Relaxed structures from a DFT study of Sn on Ga's site at the Ga core of the Lomer edge dislocation in GaP (F-43m)

They can include metastable forms and reference structures, such as a clean host or a free molecule. Learned potentials proposed many of the starting structures, and made any amorphous part.

The defect in the dipole's cell (Ga279P280Sn, charge +1), relaxed in r2SCAN:
560
Lattice="19.1433 -19.3605 -1.9294 19.1434 19.3605 1.9258 0 0 15.4207" pbc="T T T"
P 10.206 -5.253 -0.123
Ga 19.17 -17.301 -0.002
P 17.366 -15.869 -0.002
P 21.184 -15.918 -0.002
Ga 19.659 -11.772 -0.002
Ga 23.494 -11.803 -0.002
Ga 15.913 -11.675 -0.001
Ga 12.149 -11.513 -0.002
P 25.492 -10.455 -0.003
P 21.594 -10.388 -0.003
P 10.207 -10.261 -0.002
P 14.08 -10.266 -0.002
P 17.822 -10.337 -0.002
Ga 8.246 -6.456 -0.015
Ga 12.165 -6.454 -0.015
Ga 15.883 -6.314 -0.003
Ga 19.599 -6.224 -0.003
Ga 23.453 -6.209 -0.003
Ga 27.38 -6.126 -0.003
Ga 31.322 -6.126 -0.003
P 6.453 -5.021 -0.007
P 13.96 -5.021 -0.006
P 17.662 -4.84 -0.003
P 21.471 -4.827 -0.002
P 25.356 -4.771 -0.003
P 33.345 -4.771 -0.003
P 29.351 -4.656 -0.003
Ga 8.995 -1.152 -0.035
Ga 11.42 -1.154 -0.033
Ga 5.314 -0.785 -0.005
Ga 15.1 -0.785 -0.006
Ga 1.464 -0.714 -0.001
Ga 18.95 -0.714 -0.003
Ga 22.832 -0.671 -0.002
Ga 35.869 -0.67 -0.004
Ga 26.782 -0.577 -0.003
Ga 31.919 -0.577 -0.003
P 18.786 -18.646 1.926
Ga 21.397 -14.551 1.926
Ga 17.586 -14.51 1.926
P 23.406 -13.199 1.925
P 19.543 -13.139 1.925
P 15.838 -12.998 1.926
Ga 10.207 -8.978 1.926
Ga 14.079 -8.978 1.926
Ga 17.829 -8.999 1.926
Ga 21.601 -8.999 1.925
Ga 25.486 -9.024 1.925
Ga 29.351 -9.032 1.925
P 8.271 -7.716 1.926
P 12.143 -7.716 1.926
P 15.949 -7.626 1.926
P 19.692 -7.591 1.925
P 23.532 -7.613 1.925
P 27.418 -7.563 1.925
Sn 10.209 -3.903 1.926
Ga 6.532 -3.726 1.926
Ga 13.884 -3.726 1.927
Ga 17.484 -3.487 1.926
Ga 21.292 -3.454 1.925
Ga 25.226 -3.373 1.925
Ga 33.476 -3.373 1.925
Ga 29.351 -3.225 1.925
P 8.359 -2.336 1.926
P 12.058 -2.335 1.928
P 4.897 -2.122 1.927
P 15.518 -2.121 1.926
P 19.293 -2.062 1.926
P 23.147 -2.032 1.925
P 35.553 -2.032 1.924
P 27.153 -1.928 1.925
P 31.548 -1.928 1.925
Ga 7.863 1.848 1.927
Ga 12.551 1.848 1.926
Ga 3.885 2.017 1.927
Ga 16.53 2.018 1.926
Ga 20.389 2.059 1.926
Ga 24.174 2.117 1.925
Ga 34.528 2.117 1.924
Ga 27.701 2.573 1.925
Ga 31.001 2.573 1.925
P 10.207 2.993 1.927
P 5.99 3.336 1.927
P 14.425 3.336 1.927
P 18.374 3.443 1.926
P 22.193 3.491 1.926
P 25.757 3.769 1.925
P 32.944 3.769 1.924
P 29.351 4.119 1.925
Ga 8.269 7.42 1.927
Ga 12.145 7.42 1.927
Ga 16.063 7.557 1.926
Ga 19.899 7.588 1.926
Ga 23.644 7.685 1.925
Ga 27.409 7.847 1.925
P 10.207 8.885 1.927
P 14.065 8.905 1.926
P 17.964 8.972 1.926
P 21.736 9.023 1.925
P 25.478 9.094 1.924
Ga 23.674 13.047 1.924
Ga 19.958 13.136 1.925
Ga 16.105 13.151 1.926
P 18.086 14.533 1.926
P 21.894 14.52 1.924
Ga 19.169 -17.301 3.854
P 17.366 -15.869 3.853
P 21.183 -15.918 3.853
Ga 19.659 -11.772 3.853
Ga 23.495 -11.803 3.853
Ga 15.913 -11.675 3.853
Ga 12.149 -11.513 3.854
P 25.492 -10.455 3.853
P 21.594 -10.388 3.853
P 10.207 -10.261 3.855
P 14.08 -10.266 3.855
P 17.822 -10.337 3.854
Ga 8.249 -6.454 3.867
Ga 12.166 -6.455 3.868
Ga 15.883 -6.314 3.855
Ga 19.599 -6.224 3.854
Ga 23.453 -6.209 3.853
Ga 27.38 -6.126 3.852
Ga 31.322 -6.126 3.852
P 6.453 -5.021 3.859
P 13.961 -5.022 3.86
P 17.663 -4.84 3.855
P 21.471 -4.827 3.853
P 25.356 -4.771 3.853
P 33.345 -4.771 3.852
P 29.351 -4.656 3.852
Ga 8.995 -1.153 3.887
Ga 11.419 -1.152 3.889
Ga 5.314 -0.786 3.859
Ga 15.101 -0.785 3.859
Ga 1.464 -0.713 3.856
Ga 18.95 -0.714 3.854
Ga 22.833 -0.671 3.853
Ga 35.869 -0.67 3.852
Ga 26.783 -0.577 3.853
Ga 31.919 -0.577 3.852
P 7.416 0.534 3.859
P 12.998 0.535 3.859
P 3.515 0.671 3.855
P 16.899 0.672 3.854
P 20.772 0.714 3.853
P 24.658 0.785 3.853
P 34.044 0.785 3.852
P 28.231 1.293 3.852
P 30.471 1.293 3.852
Ga 10.207 4.461 3.856
Ga 6.152 4.721 3.855
Ga 14.262 4.721 3.855
Ga 18.16 4.81 3.854
Ga 21.973 4.85 3.853
Ga 25.657 5.089 3.852
Ga 33.044 5.089 3.852
Ga 29.351 5.364 3.852
P 8.247 5.974 3.855
P 12.167 5.974 3.854
P 16.152 6.161 3.854
P 20.015 6.221 3.853
P 23.72 6.363 3.853
P 27.417 6.568 3.853
P 31.284 6.569 3.852
Ga 14.072 10.337 3.854
Ga 17.956 10.361 3.854
Ga 21.729 10.361 3.853
Ga 25.478 10.382 3.853
P 16.026 11.748 3.854
P 23.608 11.735 3.853
P 12.14 11.798 3.854
P 19.865 11.769 3.853
Ga 18.265 15.907 3.854
Ga 22.074 15.874 3.853
P 20.264 17.298 3.853
P 10.208 -5.253 3.975
P 18.787 -18.647 5.781
Ga 21.397 -14.551 5.781
Ga 17.586 -14.51 5.781
P 23.406 -13.199 5.781
P 19.543 -13.139 5.781
P 15.838 -12.997 5.781
Ga 10.207 -8.976 5.784
Ga 14.084 -8.984 5.788
Ga 17.829 -8.999 5.781
Ga 21.602 -8.999 5.78
Ga 25.486 -9.024 5.78
Ga 29.351 -9.031 5.78
P 8.263 -7.725 5.797
P 12.151 -7.726 5.797
P 15.95 -7.626 5.783
P 19.693 -7.591 5.781
P 23.532 -7.612 5.78
P 27.418 -7.563 5.78
Ga 10.207 -3.86 5.837
Ga 6.567 -3.711 5.79
Ga 13.847 -3.711 5.79
Ga 17.472 -3.483 5.783
Ga 21.289 -3.453 5.781
Ga 25.224 -3.373 5.78
Ga 33.477 -3.373 5.78
Ga 29.351 -3.225 5.78
P 8.446 -2.424 5.788
P 11.969 -2.424 5.788
P 4.912 -2.125 5.784
P 15.502 -2.125 5.783
P 19.287 -2.064 5.781
P 23.145 -2.033 5.781
P 35.556 -2.032 5.779
P 27.153 -1.928 5.78
P 31.549 -1.928 5.78
Ga 7.859 1.849 5.79
Ga 12.555 1.85 5.791
Ga 3.884 2.017 5.784
Ga 16.53 2.018 5.783
Ga 20.389 2.059 5.781
Ga 24.174 2.117 5.781
Ga 34.528 2.117 5.779
Ga 27.701 2.573 5.78
Ga 31.001 2.573 5.78
P 10.207 2.993 5.783
P 5.988 3.338 5.784
P 14.427 3.338 5.783
P 18.375 3.443 5.782
P 22.193 3.491 5.781
P 25.757 3.769 5.78
P 32.944 3.769 5.78
P 29.351 4.119 5.78
Ga 8.269 7.42 5.782
Ga 12.145 7.42 5.782
Ga 16.063 7.557 5.782
Ga 19.899 7.588 5.781
Ga 23.644 7.685 5.78
Ga 27.409 7.848 5.78
P 10.207 8.885 5.782
P 14.065 8.905 5.782
P 17.964 8.972 5.781
P 21.736 9.023 5.781
P 25.478 9.094 5.781
Ga 23.675 13.047 5.781
Ga 19.959 13.136 5.782
Ga 16.105 13.151 5.782
P 18.086 14.533 5.781
P 21.895 14.52 5.782
Ga 19.17 -17.302 7.708
P 17.366 -15.869 7.708
P 21.184 -15.918 7.708
Ga 19.659 -11.772 7.708
Ga 23.494 -11.802 7.708
Ga 15.916 -11.678 7.711
Ga 12.148 -11.512 7.71
P 25.492 -10.455 7.708
P 21.594 -10.387 7.708
P 10.207 -10.261 7.712
P 14.083 -10.271 7.714
P 17.822 -10.337 7.709
Ga 8.286 -6.418 7.714
Ga 12.128 -6.418 7.714
Ga 15.877 -6.31 7.71
Ga 19.597 -6.222 7.709
Ga 23.452 -6.209 7.708
Ga 27.379 -6.126 7.708
Ga 31.322 -6.126 7.707
P 10.207 -5.175 7.726
P 6.456 -5.023 7.711
P 13.958 -5.023 7.711
P 17.66 -4.84 7.709
P 21.47 -4.827 7.708
P 25.356 -4.771 7.708
P 33.346 -4.771 7.707
P 29.351 -4.656 7.708
Ga 8.995 -1.176 7.717
Ga 11.418 -1.175 7.717
Ga 5.32 -0.785 7.712
Ga 15.093 -0.784 7.711
Ga 1.466 -0.713 7.711
Ga 18.948 -0.713 7.709
Ga 22.832 -0.67 7.708
Ga 35.87 -0.67 7.707
Ga 26.782 -0.577 7.708
Ga 31.92 -0.577 7.707
P 7.422 0.522 7.711
P 12.991 0.522 7.711
P 3.517 0.669 7.71
P 16.897 0.67 7.709
P 20.771 0.714 7.708
P 24.657 0.784 7.708
P 34.045 0.785 7.707
P 28.231 1.293 7.707
P 30.471 1.293 7.707
Ga 10.207 4.46 7.712
Ga 6.151 4.721 7.712
Ga 14.263 4.721 7.711
Ga 18.161 4.81 7.709
Ga 21.973 4.85 7.708
Ga 25.657 5.089 7.708
Ga 33.044 5.09 7.707
Ga 29.351 5.364 7.707
P 8.247 5.974 7.71
P 12.167 5.974 7.71
P 16.152 6.162 7.71
P 20.015 6.221 7.709
P 23.72 6.363 7.708
P 27.417 6.568 7.708
P 31.284 6.569 7.708
Ga 14.072 10.337 7.709
Ga 17.956 10.361 7.709
Ga 21.729 10.362 7.708
Ga 25.475 10.377 7.714
P 16.026 11.748 7.709
P 23.608 11.734 7.709
P 12.14 11.798 7.709
P 19.865 11.769 7.709
Ga 18.269 15.908 7.709
Ga 22.086 15.877 7.71
P 20.27 17.297 7.709
P 18.787 -18.647 9.636
Ga 21.398 -14.551 9.635
Ga 17.587 -14.512 9.636
P 23.406 -13.199 9.635
P 19.544 -13.139 9.636
P 15.84 -13.001 9.637
Ga 10.207 -8.968 9.637
Ga 14.075 -8.973 9.636
Ga 17.828 -8.998 9.636
Ga 21.601 -8.998 9.636
Ga 25.486 -9.023 9.635
Ga 29.351 -9.031 9.635
P 8.269 -7.713 9.637
P 12.145 -7.712 9.637
P 15.949 -7.626 9.636
P 19.692 -7.59 9.636
P 23.532 -7.612 9.635
P 27.418 -7.562 9.635
Ga 10.207 -3.876 9.637
Ga 6.572 -3.71 9.637
Ga 13.842 -3.71 9.637
Ga 17.469 -3.482 9.636
Ga 21.288 -3.452 9.636
Ga 25.224 -3.373 9.635
Ga 33.478 -3.373 9.635
Ga 29.351 -3.224 9.635
P 8.45 -2.427 9.637
P 11.964 -2.427 9.637
P 4.915 -2.126 9.638
P 15.499 -2.125 9.636
P 19.286 -2.064 9.636
P 23.145 -2.032 9.636
P 35.556 -2.032 9.634
P 27.153 -1.928 9.635
P 31.549 -1.928 9.635
Ga 7.86 1.842 9.637
Ga 12.554 1.842 9.637
Ga 3.885 2.017 9.638
Ga 16.529 2.017 9.636
Ga 20.388 2.059 9.636
Ga 24.174 2.116 9.636
Ga 34.528 2.117 9.634
Ga 27.701 2.573 9.635
Ga 31.001 2.573 9.635
P 10.207 2.99 9.637
P 5.989 3.335 9.637
P 14.425 3.335 9.637
P 18.374 3.442 9.636
P 22.192 3.491 9.636
P 25.757 3.769 9.635
P 32.944 3.769 9.634
P 29.351 4.118 9.635
Ga 8.269 7.42 9.637
Ga 12.146 7.42 9.637
Ga 16.063 7.558 9.637
Ga 19.899 7.588 9.636
Ga 23.643 7.683 9.637
Ga 27.41 7.848 9.636
P 10.207 8.885 9.637
P 14.065 8.906 9.637
P 17.964 8.972 9.637
P 21.736 9.023 9.636
P 25.475 9.09 9.64
Ga 19.961 13.138 9.636
Ga 23.68 13.05 9.636
Ga 16.106 13.151 9.637
P 18.087 14.534 9.636
P 21.897 14.52 9.637
P 10.207 -5.175 11.547
Ga 19.17 -17.301 11.564
P 17.366 -15.869 11.564
P 21.183 -15.918 11.563
Ga 19.659 -11.772 11.563
Ga 23.495 -11.803 11.563
Ga 15.915 -11.677 11.562
Ga 12.148 -11.512 11.563
P 25.492 -10.455 11.563
P 21.594 -10.388 11.563
P 10.207 -10.261 11.562
P 14.082 -10.271 11.559
P 17.822 -10.337 11.564
Ga 8.286 -6.419 11.559
Ga 12.128 -6.418 11.559
Ga 15.877 -6.31 11.563
Ga 19.597 -6.222 11.563
Ga 23.452 -6.209 11.563
Ga 27.379 -6.126 11.563
Ga 31.322 -6.126 11.563
P 6.456 -5.023 11.562
P 13.958 -5.024 11.562
P 17.66 -4.84 11.563
P 21.47 -4.827 11.563
P 25.356 -4.77 11.563
P 33.346 -4.771 11.562
P 29.351 -4.656 11.563
Ga 8.996 -1.175 11.557
Ga 11.418 -1.176 11.557
Ga 5.32 -0.785 11.563
Ga 15.093 -0.784 11.562
Ga 1.466 -0.713 11.565
Ga 18.948 -0.713 11.563
Ga 22.832 -0.67 11.563
Ga 35.87 -0.67 11.562
Ga 26.782 -0.577 11.563
Ga 31.919 -0.576 11.562
P 7.423 0.522 11.564
P 12.991 0.522 11.563
P 3.517 0.67 11.565
P 16.897 0.67 11.563
P 20.771 0.714 11.563
P 24.657 0.785 11.563
P 34.045 0.785 11.562
P 28.231 1.293 11.563
P 30.471 1.293 11.563
Ga 10.207 4.46 11.562
Ga 6.152 4.722 11.563
Ga 14.263 4.721 11.563
Ga 18.16 4.81 11.564
Ga 21.971 4.848 11.564
Ga 25.657 5.088 11.563
Ga 33.045 5.089 11.562
Ga 29.351 5.363 11.563
P 8.248 5.974 11.564
P 12.167 5.974 11.564
P 16.152 6.161 11.564
P 20.014 6.221 11.564
P 23.718 6.36 11.563
P 27.417 6.567 11.563
P 31.284 6.567 11.562
Ga 14.072 10.337 11.564
Ga 17.957 10.362 11.564
Ga 21.73 10.363 11.563
Ga 25.482 10.387 11.563
P 16.026 11.748 11.564
P 23.608 11.735 11.563
P 12.14 11.798 11.565
P 19.866 11.77 11.564
Ga 18.27 15.908 11.564
Ga 22.088 15.878 11.563
P 20.271 17.297 11.564
Ga 10.206 -3.86 13.436
P 18.786 -18.646 13.491
Ga 21.398 -14.551 13.491
Ga 17.586 -14.51 13.491
P 23.406 -13.199 13.491
P 19.543 -13.139 13.491
P 15.838 -12.997 13.492
Ga 10.207 -8.976 13.489
Ga 14.083 -8.983 13.485
Ga 17.829 -8.999 13.491
Ga 21.602 -8.999 13.49
Ga 25.486 -9.024 13.49
Ga 29.351 -9.031 13.49
P 8.263 -7.726 13.476
P 12.151 -7.725 13.476
P 15.95 -7.626 13.49
P 19.693 -7.591 13.49
P 23.532 -7.612 13.49
P 27.418 -7.562 13.49
Ga 6.567 -3.711 13.484
Ga 13.846 -3.711 13.484
Ga 17.472 -3.483 13.49
Ga 21.289 -3.453 13.491
Ga 25.224 -3.373 13.49
Ga 33.477 -3.373 13.49
Ga 29.351 -3.225 13.49
P 8.445 -2.424 13.486
P 11.968 -2.425 13.486
P 4.912 -2.125 13.491
P 15.501 -2.125 13.489
P 19.287 -2.063 13.491
P 23.145 -2.032 13.491
P 35.555 -2.032 13.49
P 27.153 -1.928 13.49
P 31.549 -1.928 13.49
Ga 7.859 1.849 13.484
Ga 12.555 1.849 13.484
Ga 3.884 2.018 13.491
Ga 16.53 2.018 13.49
Ga 20.388 2.059 13.491
Ga 24.174 2.117 13.491
Ga 34.528 2.117 13.49
Ga 27.701 2.573 13.49
Ga 31.001 2.573 13.49
P 10.207 2.993 13.491
P 5.988 3.338 13.491
P 14.426 3.337 13.49
P 18.374 3.443 13.491
P 22.192 3.491 13.492
P 25.757 3.769 13.491
P 32.944 3.769 13.49
P 29.351 4.119 13.49
Ga 8.269 7.42 13.492
Ga 12.145 7.42 13.492
Ga 16.063 7.557 13.492
Ga 19.899 7.588 13.491
Ga 23.642 7.683 13.489
Ga 27.41 7.848 13.489
P 10.207 8.885 13.492
P 14.065 8.905 13.492
P 17.963 8.972 13.492
P 21.736 9.023 13.49
P 25.475 9.089 13.486
Ga 19.961 13.138 13.491
Ga 23.68 13.05 13.49
Ga 16.106 13.152 13.492
P 18.087 14.534 13.491
P 21.897 14.52 13.49
P 7.416 0.534 15.415
P 12.998 0.534 15.415
P 3.515 0.671 15.42
P 16.899 0.672 15.419
P 20.772 0.714 15.419
P 24.658 0.785 15.419
P 34.044 0.785 15.417
P 28.231 1.293 15.418
P 30.471 1.293 15.418
Ga 10.207 4.461 15.418
Ga 6.152 4.721 15.419
Ga 14.262 4.721 15.419
Ga 18.16 4.81 15.419
Ga 21.972 4.85 15.419
Ga 25.657 5.089 15.418
Ga 33.044 5.09 15.417
Ga 29.351 5.364 15.418
P 8.248 5.974 15.42
P 12.167 5.974 15.42
P 16.151 6.161 15.419
P 20.015 6.221 15.419
P 23.72 6.363 15.418
P 27.417 6.568 15.418
P 31.284 6.569 15.417
Ga 14.072 10.337 15.419
Ga 17.956 10.361 15.419
Ga 21.728 10.362 15.418
Ga 25.474 10.377 15.412
P 16.026 11.748 15.419
P 23.607 11.734 15.417
P 12.14 11.798 15.42
P 19.865 11.769 15.418
Ga 18.269 15.908 15.419
Ga 22.085 15.877 15.417
P 20.27 17.297 15.418
